Relaxed surfaces of MgSnAl2N4 (P-421c)

Miller indices refer to the conventional cell with roughly a = 9.2 Å, c = 9.2 Å. A slab's termination, or an adsorbate's site, needn't be the most stable one. Unless it was free, the lattice is the bulk crystal's, which may come from another functional.

A (101) slab (32 Al, 16 Mg, 64 N and 16 Sn atoms), relaxed in r2SCAN with the first 64 atoms held:
128
Lattice="9.1788 0 0 0 12.9704 0 0 0 25.9039" pbc="T T F"
N 2.362 3.221 10.438
N 6.9 6.609 10.424
N 2.477 0.006 10.541
Al 3.501 1.637 10.503
N 6.817 3.123 10.536
Sn 7.997 4.865 10.501
Al 8.081 8.128 10.497
N 2.228 9.816 10.548
Al 3.433 11.34 10.515
N 7.067 12.933 10.543
Al 8.022 1.599 10.57
Al 3.492 4.811 10.587
Sn 3.408 8.074 10.583
N 6.951 9.718 10.646
Al 8.09 11.302 10.581
N 2.311 6.33 10.66
N 9.107 1.615 12.049
N 4.589 4.725 12.043
N 0 11.21 12.043
Al 5.687 3.27 12.126
N 0.07 8.081 12.061
Al 1.089 9.749 12.132
N 4.589 11.236 12.068
Sn 5.778 0.018 12.151
N 4.52 1.705 12.171
Sn 1.182 3.183 12.18
Mg 5.714 6.432 12.155
Al 1.172 6.484 12.167
N 4.662 8.202 12.151
Al 5.746 9.682 12.17
Mg 1.129 12.914 12.157
N 0 4.941 12.259
N 6.868 3.34 13.645
Mg 3.465 4.835 13.75
N 2.205 6.465 13.683
Sn 7.99 8.098 13.748
Mg 8.05 11.322 13.747
N 2.384 0.081 13.785
Al 3.418 1.597 13.768
Mg 8.054 1.609 13.82
Al 8.007 4.847 13.802
N 6.973 6.363 13.785
Mg 3.461 8.092 13.822
N 2.112 9.708 13.763
N 6.702 9.706 13.806
Sn 3.401 11.316 13.821
N 2.279 3.103 13.924
N 6.795 12.949 13.886
N 4.589 1.503 15.311
Mg 1.125 0.012 15.415
Al 1.098 3.174 15.443
Sn 5.771 3.26 15.389
N 9.109 4.738 15.398
Sn 1.188 6.425 15.418
Mg 5.718 6.5 15.412
Al 1.157 9.732 15.399
Al 5.678 9.665 15.437
N 0.072 11.212 15.418
Al 5.761 12.93 15.402
N 0 1.718 15.527
N 4.517 4.828 15.52
N 0 8.178 15.501
N 4.589 8.203 15.527
N 4.659 11.333 15.508
N 2.296 12.959 7.145
N 2.355 6.561 7.179
N 6.972 9.846 7.249
N 7.019 12.851 7.198
N 2.192 3.232 7.345
Mg 7.893 4.849 7.348
Mg 3.273 11.259 7.34
Mg 3.371 1.624 7.386
Sn 7.813 1.644 7.413
N 6.697 3.259 7.364
N 6.897 6.519 7.418
Mg 7.999 8.15 7.392
Sn 3.284 4.865 7.454
Al 3.171 8.106 7.525
N 2.251 9.595 7.484
Al 7.897 11.332 7.547
Al 5.793 6.462 8.846
N 4.578 7.966 8.805
Sn 1.253 12.939 8.839
Mg 5.677 0 8.873
Al 1.166 3.249 8.893
Al 5.672 3.204 8.944
N 0.065 4.723 8.909
Mg 1.077 6.494 8.881
Al 1.108 9.679 8.912
Sn 5.77 9.723 8.857
N 9.146 11.274 8.94
N 0.021 1.697 9.014
N 4.604 1.724 9.029
N 4.681 4.878 9.028
N 4.518 11.301 9.009
N 0.019 8.206 9.054
N 6.893 0.102 16.946
N 2.381 9.7 16.927
Al 8.09 1.607 17.025
N 2.257 3.314 17.043
Al 3.432 4.853 17.046
Al 3.462 8.1 16.982
N 6.847 9.58 17.028
Sn 8.01 11.331 17.015
Sn 3.44 1.582 17.13
N 6.98 3.234 17.132
Al 8.116 4.811 17.099
N 2.455 6.476 17.077
N 7.131 6.451 17.072
Al 8.081 8.102 17.11
Al 3.501 11.275 17.111
N 2.367 12.809 17.21
Al 0.876 3.183 18.344
Al 5.49 9.668 18.333
Al 0.964 0.011 18.396
Al 5.603 3.237 18.401
N 0.109 1.567 18.502
N 0.039 4.717 18.532
Sn 5.639 6.463 18.452
N 4.67 11.206 18.519
N 4.625 4.757 18.562
Mg 1.002 6.423 18.61
N 4.568 8.126 18.588
N 9.147 8.131 18.596
Mg 5.634 12.923 18.6
N 4.732 1.719 18.676
Sn 1.178 9.72 18.726
N 0.045 11.45 18.705

A (101) slab (32 Al, 16 Mg, 64 N and 16 Sn atoms), relaxed in r2SCAN:
128
Lattice="9.1788 0 0 0 12.9704 0 0 0 27.5692" pbc="T T F"
N 7.036 12.849 7.159
N 7.01 9.866 7.294
N 6.717 3.277 7.376
Mg 7.861 4.848 7.365
Sn 7.748 1.641 7.488
N 6.935 6.534 7.5
Mg 7.961 8.182 7.464
Al 7.887 11.357 7.613
Mg 5.454 12.955 8.61
Sn 1.522 -0.001 8.68
Sn 5.62 9.703 8.747
N 0.164 4.735 8.827
Al 5.67 6.447 8.827
Al 5.571 3.276 8.882
N 4.565 7.955 8.865
N 0.049 11.332 8.922
N 0.08 1.677 8.999
N 0.126 8.219 9.017
N 4.419 11.284 8.993
N 4.612 1.74 9.1
N 4.712 4.894 9.137
Mg 1.14 6.488 9.077
Al 1.052 3.222 9.232
Al 0.946 9.776 9.33
N 6.963 6.62 10.384
N 2.496 0.012 10.54
Al 3.506 1.624 10.525
N 6.849 3.105 10.527
N 2.374 3.223 10.505
Sn 7.972 4.856 10.469
Al 8.07 8.151 10.495
Al 3.443 11.348 10.51
N 7.041 12.935 10.468
Al 8.025 1.566 10.573
Al 3.544 4.829 10.564
Sn 3.47 8.066 10.566
N 6.957 9.723 10.596
N 2.253 9.815 10.629
Al 8.047 11.329 10.599
N 2.329 6.333 10.693
N 9.121 1.602 12.044
N 0.004 11.196 12.025
Sn 5.768 0.015 12.093
Al 5.702 3.27 12.099
N 4.601 4.725 12.077
Mg 5.729 6.435 12.14
N 0.086 8.086 12.056
Al 5.772 9.673 12.12
N 4.602 11.228 12.062
Mg 1.143 12.901 12.112
N 4.534 1.713 12.187
N 0.011 4.938 12.227
Al 1.187 6.489 12.193
N 4.676 8.199 12.182
Al 1.103 9.746 12.21
Sn 1.18 3.175 12.26
N 6.898 3.34 13.613
N 2.192 6.466 13.725
Mg 8.055 11.326 13.74
N 2.394 0.078 13.778
Al 3.434 1.59 13.78
Mg 8.054 1.589 13.808
Mg 3.465 4.854 13.762
Al 8.023 4.854 13.789
N 6.984 6.365 13.791
Mg 3.466 8.087 13.83
Sn 8.008 8.1 13.753
N 2.131 9.709 13.798
N 6.72 9.705 13.771
Sn 3.418 11.314 13.816
N 6.782 12.948 13.844
N 2.308 3.104 13.956
N 4.6 1.505 15.342
Sn 5.769 3.269 15.31
Mg 1.139 0.009 15.43
N 9.124 4.731 15.382
Al 1.183 9.741 15.449
Al 5.692 9.667 15.359
N 0.087 11.215 15.387
Al 5.776 12.925 15.377
N 0.011 1.718 15.492
Al 1.113 3.173 15.47
N 4.532 4.842 15.525
Sn 1.179 6.429 15.477
Mg 5.732 6.513 15.458
N 0.012 8.186 15.507
N 4.594 8.217 15.544
N 4.675 11.328 15.513
N 6.918 0.11 16.876
N 6.842 9.599 16.941
Al 8.133 1.615 17.005
N 2.26 3.339 17.042
Al 8.096 4.82 17.044
Al 3.436 4.877 16.996
N 7.086 6.431 17.029
Al 3.457 8.084 16.97
N 2.368 9.691 16.974
Sn 8.06 11.348 17.003
Sn 3.383 1.587 17.1
N 6.963 3.22 17.065
N 2.452 6.479 17.101
Al 8.032 8.066 17.059
Al 3.48 11.263 17.074
N 2.373 12.794 17.185
Al 5.536 9.638 18.239
Al 5.642 3.221 18.337
N 0.123 1.55 18.432
N 0.022 4.703 18.469
Mg 5.729 12.926 18.492
N 4.669 4.767 18.571
N 4.639 8.082 18.647
N 9.008 8.13 18.576
N 4.715 11.195 18.553
N 4.753 1.709 18.743
Al 0.981 3.167 18.687
N 9.155 11.459 18.705
Al 1.08 12.967 18.743
Sn 1.031 9.711 18.822
Sn 6.111 6.444 18.889
Mg 0.865 6.459 18.96
Al 3.297 8.056 19.956
Sn 3.158 4.802 20.081
Mg 3.372 11.232 20.105
N 2.346 12.88 20.07
Mg 3.272 1.595 20.204
N 2.127 3.166 20.193
N 2.421 9.548 20.275
N 2.446 6.565 20.411

A (110) slab (32 Al, 16 Mg, 64 N and 16 Sn atoms), relaxed in r2SCAN with the first 64 atoms held:
128
Lattice="9.1641 0 0 0 12.9808 0 0 0 25.8924" pbc="T T F"
N 6.858 6.608 10.383
N 2.276 12.863 10.383
Sn 3.454 1.569 10.518
Sn 8.036 1.569 10.528
N 2.156 3.245 10.523
N 6.738 3.245 10.523
Sn 3.454 4.921 10.528
Sn 8.036 4.921 10.518
Al 3.451 8.089 10.533
Al 8.033 8.089 10.512
N 2.426 9.736 10.523
N 7.008 9.736 10.523
Al 3.451 11.382 10.512
Al 8.033 11.382 10.533
N 2.276 6.608 10.663
N 6.858 12.863 10.663
N 4.51 8.125 12.031
N 9.092 11.346 12.031
N 0.072 1.737 12.133
N 4.654 4.754 12.133
N 9.086 8.017 12.144
N 4.504 11.455 12.144
N 4.66 1.625 12.242
Al 1.131 3.235 12.169
Al 5.713 3.256 12.169
N 0.078 4.866 12.242
Al 1.151 6.497 12.222
Mg 5.758 6.493 12.175
Sn 1.128 9.741 12.199
Sn 5.71 9.731 12.199
Mg 1.176 12.978 12.175
Al 5.733 12.975 12.222
N 2.306 3.105 13.65
N 6.888 3.385 13.65
N 2.461 0 13.768
N 6.703 0 13.768
Al 3.431 1.546 13.762
Mg 7.988 1.593 13.765
Mg 3.406 4.897 13.765
Al 8.013 4.944 13.762
N 2.121 6.49 13.768
N 7.043 6.49 13.768
Al 8.013 8.036 13.774
Mg 3.406 8.084 13.771
Al 3.431 11.435 13.774
Mg 7.988 11.387 13.771
N 6.888 9.595 13.886
N 2.306 9.876 13.886
Al 5.733 0.006 15.314
Sn 1.128 3.24 15.337
Sn 5.71 3.25 15.337
Al 1.151 6.484 15.314
N 0.078 8.115 15.294
N 4.66 11.356 15.294
Mg 1.176 0.003 15.362
N 4.504 1.526 15.393
N 9.086 4.964 15.393
Mg 5.758 6.488 15.362
N 4.654 8.227 15.403
Al 1.131 9.746 15.367
Al 5.713 9.725 15.367
N 0.072 11.244 15.403
N 9.092 1.635 15.505
N 4.51 4.856 15.505
N 2.416 9.569 7.229
N 6.998 9.902 7.229
N 7.065 0.041 7.286
Mg 3.315 1.679 7.325
Mg 7.897 4.811 7.325
N 2.483 6.45 7.286
Mg 7.918 8.149 7.31
Mg 3.336 11.322 7.31
N 6.92 3.12 7.443
N 2.338 3.371 7.443
N 6.877 6.498 7.376
N 2.295 12.973 7.376
Al 7.832 1.605 7.527
Al 3.25 4.886 7.527
Al 3.244 8.007 7.512
Al 7.826 11.464 7.512
Al 1.166 0.007 8.796
Mg 5.706 0.013 8.821
N 0.095 1.611 8.807
Al 1.141 3.247 8.807
Al 5.723 3.243 8.807
N 4.677 4.88 8.807
Mg 1.124 6.478 8.821
Al 5.748 6.483 8.796
Sn 1.145 9.746 8.788
Sn 5.727 9.725 8.788
N 4.648 1.747 8.904
N 0.066 4.743 8.904
N 4.537 7.99 8.91
N 9.119 11.481 8.91
N 9.106 8.138 9.001
N 4.524 11.334 9.001
N 6.823 0.129 16.921
N 2.241 6.361 16.921
Al 8.01 1.64 17.008
N 2.406 3.241 17.023
N 6.988 3.249 17.023
Al 3.428 4.85 17.008
Sn 3.427 8.025 17
N 2.205 9.746 17.029
N 6.788 9.725 17.029
Sn 8.009 11.447 17
Al 3.485 1.669 17.061
Al 8.067 4.822 17.061
Sn 8.086 8.053 17.059
Sn 3.504 11.418 17.059
N 2.37 0.131 17.179
N 6.952 6.36 17.179
Al 0.976 0.04 18.37
Al 5.558 6.45 18.37
Al 5.522 9.667 18.41
Al 0.94 9.804 18.41
N 9.103 1.485 18.538
N 4.521 5.005 18.538
Mg 5.603 0.046 18.609
N 4.516 1.688 18.585
N 9.098 4.803 18.585
Mg 1.021 6.444 18.609
N 4.764 8.055 18.617
N 0.182 11.416 18.617
N 0.144 8.245 18.671
N 4.726 11.226 18.671
Sn 1.084 3.174 18.785
Sn 5.666 3.317 18.785

A (111) slab (32 Al, 16 Mg, 64 N and 16 Sn atoms), relaxed in r2SCAN with the first 48 atoms held:
128
Lattice="12.9704 0 0 6.4748 11.2387 0 0 0 24.9015" pbc="T T F"
Al 3.27 1.883 10.534
Sn 11.34 10.297 10.54
Sn 12.988 1.823 10.607
Mg 6.432 1.877 10.573
Al 9.682 1.86 10.605
Mg 4.835 4.635 10.578
Mg 8.092 4.68 10.635
Sn 11.316 4.728 10.599
Al 14.567 4.683 10.565
Sn 6.425 7.456 10.627
Al 9.732 7.471 10.593
Mg 12.982 7.506 10.587
Al 16.144 7.545 10.595
Al 14.603 10.226 10.585
Al 8.074 10.316 10.61
Al 17.777 10.268 10.659
N 8.09 10.284 12.445
N 3.34 1.795 12.457
N 9.706 2.024 12.492
N 14.473 4.617 12.502
N 9.696 7.367 12.533
N 16.291 7.539 12.546
N 14.555 10.175 12.536
N 17.685 10.222 12.481
N 6.363 1.789 12.631
N 12.949 1.994 12.611
N 4.828 4.796 12.631
N 8.203 4.741 12.678
N 11.333 4.674 12.703
N 6.481 7.332 12.684
N 12.805 7.537 12.685
N 11.416 10.346 12.658
Sn 8.098 0.938 13.188
Mg 11.322 0.888 13.222
Al 4.847 0.955 13.242
Sn 3.26 3.697 13.248
Mg 6.5 3.753 13.236
Al 9.665 3.8 13.233
Al 4.845 6.536 13.214
Al 8.112 6.474 13.243
Mg 6.419 9.366 13.226
Al 16.224 9.384 13.183
Mg 1.609 0.927 13.283
Al 12.93 3.713 13.253
Al 11.286 6.53 13.307
Sn 14.549 6.596 13.256
Sn 9.658 9.336 13.275
Al 12.959 9.336 13.259
N 7.958 0.927 7.356
N 3.196 3.648 7.428
N 16.303 9.267 7.401
N 9.675 9.594 7.439
N 11.295 1.082 7.453
N 6.295 3.834 7.538
N 8.085 6.432 7.51
N 11.205 6.528 7.543
N 4.984 6.659 7.466
N 12.987 3.544 7.625
N 9.81 3.844 7.57
N 6.351 9.319 7.553
N 12.942 9.543 7.618
Mg 12.971 0.052 7.705
N 1.73 1.031 7.709
N 4.856 0.978 7.734
Sn 8.108 8.428 7.807
Mg 11.281 8.487 7.767
Sn 16.168 11.224 7.846
Al 11.323 2.824 7.914
Sn 8.052 2.877 7.896
Al 3.241 0.085 8.004
Al 6.456 0.083 7.972
Al 1.641 2.818 7.992
Al 4.806 2.806 7.981
Mg 12.762 5.441 7.95
Sn 3.51 5.493 7.993
Al 6.486 5.632 7.951
Al 9.674 5.635 7.976
Al 17.803 8.425 7.98
Mg 14.595 8.637 8.074
N 4.735 2.726 9.891
N 11.248 2.751 9.946
N 6.452 5.603 9.869
N 9.715 5.757 9.935
N 13.084 11.126 9.927
N 3.121 0.06 10.025
N 8.191 2.747 10.003
N 1.72 2.872 10.021
N 13.066 5.556 10.017
N 16.044 5.727 10.042
N 11.228 8.361 10.042
N 17.701 8.465 9.985
N 8.182 8.478 10.086
N 14.665 8.461 10.096
N 6.446 11.081 10.084
N 16.19 11.234 10.092
N 13.147 3.677 15.133
N 12.918 9.36 15.148
N 8.006 0.901 15.212
N 4.715 0.969 15.196
N 9.572 3.783 15.189
N 4.802 6.464 15.177
N 11.211 6.465 15.216
N 8.177 6.609 15.232
N 16.208 9.621 15.168
N 11.309 0.924 15.298
Al 9.671 5.565 15.45
N 14.683 6.482 15.395
N 6.511 9.27 15.436
N 1.718 0.998 15.526
N 3.301 3.712 15.541
N 9.586 9.435 15.457
Al 3.204 0.039 15.639
Al 1.627 2.785 15.618
N 6.534 3.549 15.64
Al 3.279 5.605 15.614
Al 8.03 8.399 15.612
Al 4.933 2.739 15.651
Mg 12.908 5.521 15.748
Mg 11.32 8.377 15.732
Mg 14.639 8.513 15.705
Al 9.692 0.237 15.848
Mg 19.424 11.234 15.777
Al 8.22 2.638 15.964
Sn 17.687 8.502 16.297
Sn 12.918 11.144 16.278
Sn 11.1 2.684 16.389
Sn 6.47 5.609 16.395
N 9.356 1.709 17.147

A (211) slab (48 Al, 24 Mg, 96 N and 24 Sn atoms), relaxed in r2SCAN with the first 80 atoms held:
192
Lattice="12.9704 0 0 0.0209 15.8897 0 0 0 25.5767" pbc="T T F"
N 1.626 4.034 10.744
Sn 8.108 2.003 10.815
N 11.221 4.082 10.799
Al 8.103 9.942 10.839
N 8.211 11.881 10.817
N 4.771 12.006 10.814
N 11.231 12.026 10.799
Mg 1.619 1.981 10.908
Al 4.857 1.969 10.859
Mg 11.333 2.039 10.863
N 4.951 3.905 10.924
N 8.091 4.107 10.867
Mg 1.627 9.922 10.906
Sn 4.852 9.888 10.856
Mg 11.341 9.983 10.867
N 1.738 11.98 10.921
Al 9.759 4.637 11.74
Al 9.776 12.592 11.744
N 9.629 14.543 11.748
Mg 12.925 4.64 11.787
Sn 3.194 4.652 11.843
Al 6.494 4.657 11.828
N 9.827 6.589 11.755
N 3.232 6.756 11.8
Al 3.218 12.591 11.817
Sn 6.524 12.624 11.832
Mg 12.938 12.585 11.782
N 0.145 14.683 11.75
N 6.34 6.545 11.887
N 3.254 14.53 11.92
N 0.017 6.738 11.954
N 6.469 14.682 11.955
N 4.749 1.302 12.681
Sn 8.084 7.242 12.738
Al 11.351 7.312 12.719
N 11.334 9.146 12.749
N 8.009 9.359 12.687
Sn 11.371 15.254 12.691
N 1.729 1.238 12.812
N 8.189 1.258 12.797
N 11.222 1.368 12.808
Al 4.821 7.287 12.809
Al 1.647 7.361 12.767
N 1.739 9.183 12.812
Al 4.838 15.241 12.813
Al 8.105 15.212 12.75
Al 1.664 15.306 12.757
N 4.869 9.238 12.858
N 9.718 3.898 13.517
N 6.475 4.017 13.547
N 3.242 11.807 13.543
Al 3.201 9.885 13.649
N 9.846 12.035 13.585
Al 3.184 1.94 13.66
Mg 0.022 1.979 13.665
Sn 6.436 2.013 13.719
Al 9.742 2.01 13.683
N 3.114 3.862 13.746
Mg 0.035 9.928 13.667
Al 6.466 9.961 13.697
Sn 9.766 9.977 13.697
N 6.485 11.795 13.665
N 0.091 4.037 13.752
N 12.869 11.982 13.752
N 4.736 6.733 14.546
N 8.122 14.63 14.491
N 4.746 14.677 14.546
Al 1.607 4.648 14.586
Sn 11.327 4.595 14.603
Mg 4.845 4.69 14.613
N 1.716 6.588 14.563
N 11.246 6.712 14.56
Sn 1.633 12.599 14.561
Mg 4.858 12.635 14.609
Al 11.353 12.565 14.605
N 1.616 14.703 14.613
Mg 8.102 4.628 14.652
N 8.213 6.686 14.667
Mg 8.115 12.577 14.654
N 11.447 14.501 14.67
N 8.335 1.179 7.13
Mg 8.377 15.153 7.298
Mg 6.71 1.999 7.966
Sn 0.335 2.091 8.063
N 3.169 3.945 8.09
N 6.647 3.964 8.116
Sn 10.043 9.93 8.056
N 3.323 11.808 8.071
N 12.825 11.936 8.116
Al 9.501 2 8.194
Mg 6.69 10.064 8.214
N 9.696 11.894 8.232
N 6.542 11.964 8.188
N 9.755 3.779 8.346
N 12.941 4.053 8.301
Al 12.678 10.193 8.293
Al 2.987 2.227 8.373
Al 3.113 10.117 8.41
Sn 4.93 4.725 8.805
Al 4.954 12.608 8.793
Al 1.623 4.713 8.932
Al 8.172 4.654 8.917
Sn 1.578 12.647 8.94
Al 11.301 4.627 9.002
Al 8.11 12.565 8.967
Al 11.273 12.674 9.009
N 4.882 14.412 8.951
N 1.507 14.659 9.011
N 11.234 6.511 9.102
N 1.718 6.551 9.068
N 4.768 6.691 9.061
N 8.248 14.4 9.088
N 8.218 6.455 9.188
N 11.351 14.504 9.229
N 9.713 1.155 9.849
N 3.241 9.106 9.844
N 0.048 9.272 9.763
Mg 6.51 15.189 9.849
N 12.913 1.213 9.856
N 3.379 1.347 9.886
Al 3.233 7.188 9.853
Mg 6.505 7.225 9.851
Al 9.714 7.207 9.868
Sn 12.968 7.199 9.853
Al 9.749 15.131 9.888
Sn 3.288 15.16 9.851
Al 12.923 15.236 9.875
N 6.368 1.361 9.961
N 9.564 9.135 9.95
N 6.58 9.274 10.023
Al 3.271 7.311 15.439
N 3.308 1.336 15.528
N 9.672 1.509 15.455
Mg 6.497 7.304 15.508
N 3.115 9.273 15.508
N 6.64 9.4 15.535
Al 3.269 15.321 15.453
Mg 6.433 15.299 15.504
Sn 9.728 15.302 15.52
Sn 0.032 7.305 15.559
Al 9.668 7.287 15.559
N 9.753 9.21 15.582
N 6.503 1.486 15.735
Al 0.034 15.229 15.65
N 12.756 1.228 15.777
N 12.913 9.337 15.939
N 1.524 4.094 16.423
Al 1.635 10.014 16.358
Al 8.2 9.95 16.441
N 11.242 11.849 16.4
Al 11.188 1.95 16.522
Al 8.144 2.049 16.521
Al 4.826 2.093 16.529
Al 11.207 10.002 16.521
N 4.783 3.955 16.582
N 1.735 11.851 16.598
N 8.199 3.884 16.667
N 11.336 3.905 16.695
Sn 4.895 9.85 16.662
N 8.191 11.774 16.658
N 4.803 11.894 16.726
Sn 1.587 1.833 16.893
Al 9.699 4.679 17.15
Al 12.964 4.691 17.142
Al 9.723 12.571 17.095
Al 3.272 12.755 17.115
N 3.329 14.532 17.225
N 9.729 6.476 17.283
N 3.35 6.803 17.274
N 12.896 14.516 17.33
Mg 6.474 4.646 17.375
Mg 6.541 12.671 17.354
N 9.658 14.335 17.505
N 12.924 6.486 17.553
N 6.516 6.699 17.683
N 6.585 14.638 17.743
Sn 3.222 4.564 17.792
Al 4.917 7.448 17.841
Sn 12.943 12.585 17.86
N 8.906 1.113 18.025
N 10.325 1.212 18.059
N 9.033 9.133 18.06
N 10.331 9.211 18.134
Al 8.214 15.32 18.076
Mg 11.358 15.347 18.21
Sn 4.778 15.581 18.174
N 4.854 1.619 18.331
Mg 1.718 7.058 18.314
Mg 11.232 7.32 18.288
N 1.651 9.293 18.497
Sn 8.256 7.133 18.814
N 1.539 10.056 19.348

A (211) slab (48 Al, 24 Mg, 96 N and 24 Sn atoms), relaxed in r2SCAN with the first 80 atoms held:
192
Lattice="12.9704 0 0 0.0209 15.8897 0 0 0 25.5767" pbc="T T F"
N 1.626 4.034 10.744
Sn 8.108 2.003 10.815
N 11.221 4.082 10.799
Al 8.103 9.942 10.839
N 8.211 11.881 10.817
N 4.771 12.006 10.814
N 11.231 12.026 10.799
Mg 1.619 1.981 10.908
Al 4.857 1.969 10.859
Mg 11.333 2.039 10.863
N 4.951 3.905 10.924
N 8.091 4.107 10.867
Mg 1.627 9.922 10.906
Sn 4.852 9.888 10.856
Mg 11.341 9.983 10.867
N 1.738 11.98 10.921
Al 9.759 4.637 11.74
Al 9.776 12.592 11.744
N 9.629 14.543 11.748
Mg 12.925 4.64 11.787
Sn 3.194 4.652 11.843
Al 6.494 4.657 11.828
N 9.827 6.589 11.755
N 3.232 6.756 11.8
Al 3.218 12.591 11.817
Sn 6.524 12.624 11.832
Mg 12.938 12.585 11.782
N 0.145 14.683 11.75
N 6.34 6.545 11.887
N 3.254 14.53 11.92
N 0.017 6.738 11.954
N 6.469 14.682 11.955
N 4.749 1.302 12.681
Sn 8.084 7.242 12.738
Al 11.351 7.312 12.719
N 11.334 9.146 12.749
N 8.009 9.359 12.687
Sn 11.371 15.254 12.691
N 1.729 1.238 12.812
N 8.189 1.258 12.797
N 11.222 1.368 12.808
Al 4.821 7.287 12.809
Al 1.647 7.361 12.767
N 1.739 9.183 12.812
Al 4.838 15.241 12.813
Al 8.105 15.212 12.75
Al 1.664 15.306 12.757
N 4.869 9.238 12.858
N 9.718 3.898 13.517
N 6.475 4.017 13.547
N 3.242 11.807 13.543
Al 3.201 9.885 13.649
N 9.846 12.035 13.585
Al 3.184 1.94 13.66
Mg 0.022 1.979 13.665
Sn 6.436 2.013 13.719
Al 9.742 2.01 13.683
N 3.114 3.862 13.746
Mg 0.035 9.928 13.667
Al 6.466 9.961 13.697
Sn 9.766 9.977 13.697
N 6.485 11.795 13.665
N 0.091 4.037 13.752
N 12.869 11.982 13.752
N 4.736 6.733 14.546
N 8.122 14.63 14.491
N 4.746 14.677 14.546
Al 1.607 4.648 14.586
Sn 11.327 4.595 14.603
Mg 4.845 4.69 14.613
N 1.716 6.588 14.563
N 11.246 6.712 14.56
Sn 1.633 12.599 14.561
Mg 4.858 12.635 14.609
Al 11.353 12.565 14.605
N 1.616 14.703 14.613
Mg 8.102 4.628 14.652
N 8.213 6.686 14.667
Mg 8.115 12.577 14.654
N 11.447 14.501 14.67
N 8.338 1.185 7.123
Mg 8.386 15.161 7.299
Mg 6.712 1.993 7.97
Sn 0.331 2.088 8.062
N 3.167 3.944 8.089
N 6.647 3.957 8.124
Sn 10.038 9.926 8.054
N 3.323 11.808 8.071
N 12.824 11.936 8.114
Al 9.501 2.011 8.188
Mg 6.702 10.059 8.212
N 9.695 11.892 8.23
N 6.541 11.96 8.197
N 9.756 3.789 8.337
N 12.94 4.05 8.307
Al 12.673 10.193 8.291
Al 2.987 2.227 8.372
Al 3.108 10.119 8.412
Sn 4.93 4.718 8.81
Al 4.95 12.604 8.801
Al 1.624 4.713 8.935
Al 8.177 4.659 8.912
Sn 1.576 12.646 8.941
Al 11.297 4.631 9.001
Al 8.114 12.567 8.97
Al 11.272 12.672 9.009
N 4.882 14.409 8.957
N 1.508 14.659 9.009
N 1.719 6.549 9.07
N 11.237 6.514 9.102
N 4.77 6.684 9.068
N 8.249 14.401 9.086
N 8.221 6.462 9.177
N 11.351 14.502 9.232
N 9.714 1.158 9.845
N 3.242 9.105 9.843
N 0.05 9.273 9.76
N 12.914 1.212 9.855
N 3.378 1.347 9.885
Al 3.232 7.187 9.857
Mg 6.51 7.225 9.85
Al 9.714 7.207 9.867
Sn 12.968 7.2 9.856
Al 9.748 15.134 9.889
Sn 3.287 15.16 9.854
Mg 6.513 15.189 9.851
Al 12.925 15.234 9.877
N 6.368 1.36 9.962
N 9.565 9.136 9.952
N 6.58 9.275 10.021
Al 3.271 7.312 15.44
N 3.308 1.334 15.527
N 9.671 1.507 15.455
Mg 6.497 7.305 15.509
N 3.115 9.274 15.507
N 6.643 9.4 15.531
Al 3.268 15.318 15.454
Mg 6.433 15.297 15.506
Sn 9.729 15.299 15.52
Sn 0.032 7.306 15.56
Al 9.669 7.289 15.559
N 9.753 9.211 15.58
N 6.503 1.485 15.734
Al 0.034 15.231 15.651
N 12.756 1.231 15.772
N 12.914 9.335 15.947
N 1.523 4.092 16.422
Al 1.637 10.014 16.37
Al 8.2 9.951 16.44
N 11.239 11.85 16.398
Al 8.144 2.05 16.519
Al 11.189 1.951 16.519
Al 4.825 2.093 16.529
Al 11.207 10.003 16.523
N 4.782 3.955 16.581
N 1.733 11.854 16.591
N 8.2 3.884 16.666
N 11.336 3.904 16.695
Sn 4.899 9.848 16.658
N 8.189 11.775 16.657
N 4.803 11.892 16.726
Sn 1.585 1.835 16.888
Al 9.699 4.68 17.15
Al 12.964 4.692 17.142
Al 9.722 12.571 17.092
Al 3.269 12.746 17.123
N 3.33 14.527 17.225
N 9.731 6.476 17.283
N 3.348 6.802 17.276
N 12.891 14.518 17.325
Mg 6.473 4.646 17.375
Mg 6.538 12.669 17.357
N 9.656 14.336 17.503
N 12.924 6.485 17.552
N 6.516 6.697 17.68
N 6.585 14.638 17.742
Sn 3.222 4.566 17.793
Al 4.917 7.448 17.837
Sn 12.943 12.59 17.872
N 8.907 1.114 18.025
N 10.323 1.211 18.058
N 9.029 9.133 18.06
N 10.328 9.208 18.131
Al 8.213 15.319 18.078
Mg 11.357 15.344 18.211
Sn 4.775 15.578 18.173
N 4.854 1.615 18.33
Mg 1.714 7.072 18.316
Mg 11.234 7.322 18.29
N 1.769 9.302 18.485
Sn 8.256 7.134 18.812
N 1.932 10.076 19.32
